Relaxed structures: Cd(0001) on SrHfO3(001) (orthorhombic perovskite structure)

The metal film is strained to fit the substrate, and the learned potential PET-MAD placed it. DFT then relaxed the substrate's upper half and the film's two nearest planes, with the rest of the film rigid.

The strained film alone (48 Cd atoms), relaxed in r2SCAN+rVV10:
48
Lattice="5.781 0 0 0 16.2785 0 0 0 32.6151" pbc="T T F"
Cd 2.02 1.972 18.531
Cd 4.909 1.969 18.539
Cd 3.486 4.702 18.533
Cd 4.904 7.431 18.541
Cd 3.454 10.133 18.524
Cd 2.01 12.834 18.533
Cd 4.899 12.837 18.533
Cd 0.574 15.531 18.545
Cd 3.464 15.546 18.535
Cd 0.597 4.693 18.588
Cd 2.015 7.406 18.559
Cd 0.565 10.129 18.568
Cd 0.57 1.407 21.291
Cd 3.461 1.411 21.283
Cd 2.029 4.123 21.299
Cd 4.917 4.113 21.28
Cd 0.59 6.829 21.294
Cd 3.483 6.836 21.29
Cd 4.907 9.548 21.286
Cd 2.016 9.55 21.286
Cd 0.581 12.258 21.286
Cd 3.471 12.259 21.288
Cd 2.016 14.974 21.289
Cd 4.905 14.971 21.289
Cd 2.021 2.209 23.935
Cd 4.912 2.209 23.935
Cd 0.576 4.922 23.935
Cd 3.466 4.922 23.935
Cd 2.021 7.635 23.935
Cd 4.912 7.635 23.935
Cd 0.576 10.348 23.935
Cd 3.466 10.348 23.935
Cd 2.021 13.061 23.935
Cd 4.912 13.061 23.935
Cd 0.576 15.774 23.935
Cd 3.466 15.774 23.935
Cd 0.576 1.305 26.72
Cd 3.466 1.305 26.72
Cd 2.021 4.018 26.72
Cd 4.912 4.018 26.72
Cd 0.576 6.731 26.72
Cd 3.466 6.731 26.72
Cd 2.021 9.444 26.72
Cd 4.912 9.444 26.72
Cd 0.576 12.157 26.72
Cd 3.466 12.157 26.72
Cd 2.021 14.87 26.72
Cd 4.912 14.87 26.72

The substrate's slab alone (16 Hf, 48 O and 16 Sr atoms), relaxed in r2SCAN+rVV10:
80
Lattice="5.781 0 0 0 16.2785 0 0 0 32.6151" pbc="T T F"
O 3.882 4.115 5.5
O 3.882 8.093 5.5
O 3.882 12.255 5.5
O 3.882 16.233 5.5
O 0.201 2.034 6.038
O 0.201 10.174 6.038
Sr 2.749 2.035 6.189
Sr 2.749 10.174 6.189
Sr 2.731 6.104 6.349
Sr 2.731 14.244 6.349
Hf 5.54 0.048 6.476
Hf 5.539 4.021 6.476
O 0.145 6.104 6.472
Hf 5.54 8.187 6.476
Hf 5.539 12.161 6.476
O 0.145 14.243 6.472
O 1.655 0.17 7.608
O 1.655 3.899 7.608
O 1.655 8.309 7.608
O 1.655 12.039 7.608
O 4.643 0.25 8.194
O 4.643 3.819 8.194
O 4.643 8.389 8.194
O 4.643 11.959 8.194
O 3.046 6.104 8.876
O 3.046 14.244 8.876
Sr 0.161 2.034 9.342
Hf 2.835 4.086 9.261
Sr 5.63 6.104 9.323
Hf 2.835 8.123 9.261
Sr 0.161 10.174 9.342
Hf 2.835 12.225 9.261
Sr 5.63 14.243 9.323
Hf 2.835 16.262 9.261
O 2.79 2.035 9.633
O 2.79 10.174 9.633
O 1.257 4.371 10.545
O 1.257 7.838 10.545
O 1.257 12.51 10.545
O 1.257 15.977 10.545
O 4.138 4.354 10.942
O 4.138 7.855 10.942
O 4.138 12.493 10.942
O 4.138 15.994 10.942
O 5.692 2.035 11.835
O 5.692 10.174 11.835
Sr 3.054 2.035 12.122
Sr 2.739 6.104 12.148
Sr 3.054 10.174 12.122
Sr 2.739 14.244 12.148
Hf 5.729 4.083 12.213
Hf 5.729 8.126 12.213
Hf 5.729 12.222 12.213
Hf 5.729 16.265 12.213
O 0.154 6.104 12.589
O 0.154 14.244 12.589
O 1.761 0.246 13.274
O 1.761 3.824 13.274
O 1.761 8.386 13.274
O 1.761 11.963 13.274
O 4.559 0.173 13.871
O 4.559 3.896 13.871
O 4.559 8.313 13.871
O 4.559 12.035 13.871
Hf 2.656 0.048 14.992
Hf 2.656 4.021 14.993
O 3.042 6.104 14.992
Hf 2.656 8.188 14.992
Hf 2.656 12.161 14.993
O 3.042 14.244 14.992
Sr 5.629 6.104 15.121
Sr 5.629 14.244 15.121
Sr 5.644 2.035 15.298
Sr 5.644 10.174 15.298
O 3.095 2.035 15.433
O 3.095 10.174 15.433
O 1.001 4.117 15.972
O 1.001 8.092 15.972
O 1.001 12.256 15.972
O 1.001 16.231 15.972

The strained film alone (48 Cd atoms), relaxed in r2SCAN+rVV10:
48
Lattice="5.781 0 0 0 16.2785 0 0 0 32.6151" pbc="T T F"
Cd 2.064 2.303 18.347
Cd 4.955 2.303 18.347
Cd 0.619 5.016 18.347
Cd 3.509 5.016 18.347
Cd 2.064 7.729 18.347
Cd 4.955 7.729 18.347
Cd 0.619 10.442 18.347
Cd 3.509 10.442 18.347
Cd 2.064 13.155 18.347
Cd 4.955 13.155 18.347
Cd 0.619 15.868 18.347
Cd 3.509 15.868 18.347
Cd 0.613 1.563 21.108
Cd 3.504 1.563 21.108
Cd 2.058 4.276 21.108
Cd 4.949 4.276 21.108
Cd 0.613 6.989 21.108
Cd 3.504 6.989 21.108
Cd 2.058 9.702 21.108
Cd 4.949 9.702 21.108
Cd 0.613 12.415 21.108
Cd 3.504 12.415 21.108
Cd 2.058 15.128 21.108
Cd 4.949 15.128 21.108
Cd 2.066 2.356 23.784
Cd 4.957 2.356 23.784
Cd 0.621 5.069 23.784
Cd 3.511 5.069 23.784
Cd 2.066 7.782 23.784
Cd 4.957 7.782 23.784
Cd 0.621 10.495 23.784
Cd 3.511 10.495 23.784
Cd 2.066 13.208 23.784
Cd 4.957 13.208 23.784
Cd 0.621 15.921 23.784
Cd 3.511 15.921 23.784
Cd 0.621 1.451 26.569
Cd 3.511 1.451 26.569
Cd 2.066 4.164 26.569
Cd 4.957 4.164 26.569
Cd 0.621 6.877 26.569
Cd 3.511 6.877 26.569
Cd 2.066 9.59 26.569
Cd 4.957 9.59 26.569
Cd 0.621 12.303 26.569
Cd 3.511 12.303 26.569
Cd 2.066 15.017 26.569
Cd 4.957 15.017 26.569
